Relaxed structures: I4/mmm TaNi2(001) on Fm-3m Cu(100)

5 cells of TaNi2(001) on 8 of Cu(100), with [120] along [001]; the film is strained by +1.8% and +1.8% in the plane and −1.1% along its normal. The learned potential PET-MAD placed the film on the substrate, for up to three pairs of terminations. DFT then relaxed up to 6 Å on each side of the interface, with the rest of the substrate held and the rest of the film rigid, and the same atoms of each slab alone.

The interface (56 Cu, 30 Ni and 15 Ta atoms), relaxed in r2SCAN+rVV10:
101
Lattice="5.0479 5.0479 0 -5.0479 5.0479 0 0 0 35.84" pbc="T T F"
Cu 0 2.523 6.695
Cu -2.524 5.047 6.695
Cu 0 5.047 6.695
Cu 2.524 5.047 6.695
Cu -2.524 7.571 6.695
Cu 0 7.571 6.695
Cu 2.524 7.571 6.695
Cu 0 10.095 6.695
Cu 1.261 1.261 8.413
Cu -1.263 3.784 8.413
Cu 1.261 3.784 8.413
Cu 3.785 3.785 8.413
Cu -1.263 6.308 8.413
Cu 1.261 6.308 8.413
Cu 3.785 6.308 8.413
Cu 1.261 8.832 8.413
Cu 0.001 0.001 10.191
Cu -2.523 2.525 10.191
Cu 0.001 2.525 10.191
Cu 2.525 2.525 10.191
Cu -2.523 5.049 10.191
Cu 0.001 5.049 10.191
Cu 2.525 5.049 10.191
Cu 0.001 7.573 10.191
Cu -1.262 1.262 11.945
Cu 1.262 1.262 11.945
Cu -3.786 3.786 11.945
Cu -1.262 3.786 11.945
Cu 1.262 3.786 11.945
Cu 3.786 3.786 11.945
Cu -1.262 6.31 11.945
Cu 1.262 6.31 11.945
Cu -0.013 0.034 13.703
Cu -2.489 2.538 13.701
Cu 0 2.521 13.73
Cu 2.491 2.511 13.702
Cu -2.527 5.045 13.661
Cu 0.014 5.014 13.701
Cu 2.527 5.049 13.661
Cu -0.001 7.574 13.732
Cu -3.731 3.876 15.391
Cu 3.699 3.851 15.389
Cu -1.324 6.218 15.377
Cu 1.357 6.259 15.378
Cu -1.245 1.307 15.572
Cu 1.217 1.269 15.566
Cu 1.255 3.744 15.55
Cu -1.221 3.768 15.557
Cu -0.009 7.565 16.781
Cu 0.12 5.207 17.235
Cu -2.507 5.04 17.308
Cu 2.519 5.063 17.306
Cu -2.366 7.448 17.256
Cu 2.348 7.693 17.278
Cu -0.125 9.923 17.294
Cu 0.021 2.543 17.502
Ni -3.991 5.781 19.049
Ni 3.28 6.57 19.047
Ni 0.047 7.607 18.988
Ni 1.872 3.554 19.058
Ni -0.971 4.373 19.057
Ta -2.995 3.557 20.194
Ta 4.087 4.554 20.202
Ta 1.057 5.59 20.192
Ta -1.961 6.586 20.199
Ta 0.044 2.55 20.372
Ni 2.12 3.592 21.526
Ni -0.994 4.627 21.525
Ni -3.956 5.52 21.522
Ni 3.013 6.556 21.521
Ni 0.048 7.592 21.505
Ni 0.045 2.545 22.829
Ni -2.969 3.541 22.784
Ni 4.102 4.583 22.784
Ni 1.039 5.563 22.784
Ni -1.988 6.605 22.785
Ta 2.065 3.558 24.086
Ta -0.964 4.567 24.086
Ta -3.992 5.577 24.086
Ta 3.075 6.587 24.086
Ta 0.046 7.596 24.086
Ni 0.044 2.549 25.377
Ni -2.984 3.559 25.377
Ni 4.083 4.568 25.377
Ni 1.054 5.578 25.377
Ni -1.975 6.587 25.377
Ni 2.064 3.558 26.633
Ni -0.965 4.567 26.633
Ni -3.994 5.577 26.633
Ni 3.073 6.586 26.633
Ni 0.044 7.596 26.633
Ta 0.041 2.542 27.961
Ta -2.988 3.552 27.961
Ta 4.079 4.562 27.961
Ta 1.051 5.571 27.961
Ta -1.978 6.581 27.961
Ni 2.06 3.552 29.152
Ni -0.969 4.562 29.152
Ni -3.998 5.572 29.152
Ni 3.069 6.581 29.152
Ni 0.041 7.591 29.152

The strained slab of I4/mmm TaNi2(001) alone (30 Ni and 15 Ta atoms), relaxed in r2SCAN+rVV10:
45
Lattice="5.0479 5.0479 0 -5.0479 5.0479 0 0 0 24" pbc="T T F"
Ni 2.065 3.556 6.944
Ni -0.965 4.567 6.944
Ni -3.992 5.575 6.944
Ni 3.074 6.585 6.944
Ni 0.046 7.594 6.944
Ta 0.046 2.547 8.141
Ta -2.983 3.556 8.141
Ta 4.084 4.566 8.141
Ta 1.055 5.575 8.142
Ta -1.973 6.585 8.142
Ni 2.065 3.557 9.443
Ni -0.963 4.566 9.443
Ni -3.993 5.575 9.443
Ni 3.075 6.586 9.443
Ni 0.046 7.596 9.443
Ni 0.046 2.547 10.704
Ni -2.983 3.557 10.704
Ni 4.084 4.566 10.704
Ni 1.056 5.576 10.704
Ni -1.973 6.586 10.704
Ta 2.065 3.557 12.002
Ta -0.964 4.566 12.002
Ta -3.992 5.576 12.002
Ta 3.075 6.585 12.002
Ta 0.046 7.595 12.002
Ni 0.044 2.548 13.294
Ni -2.984 3.557 13.294
Ni 4.083 4.567 13.294
Ni 1.054 5.576 13.294
Ni -1.975 6.586 13.294
Ni 2.063 3.556 14.549
Ni -0.965 4.566 14.549
Ni -3.994 5.575 14.549
Ni 3.073 6.585 14.549
Ni 0.044 7.595 14.549
Ta 0.041 2.541 15.877
Ta -2.988 3.551 15.877
Ta 4.079 4.56 15.877
Ta 1.051 5.57 15.877
Ta -1.978 6.58 15.877
Ni 2.06 3.551 17.068
Ni -0.969 4.561 17.068
Ni -3.998 5.57 17.068
Ni 3.069 6.58 17.068
Ni 0.04 7.589 17.068
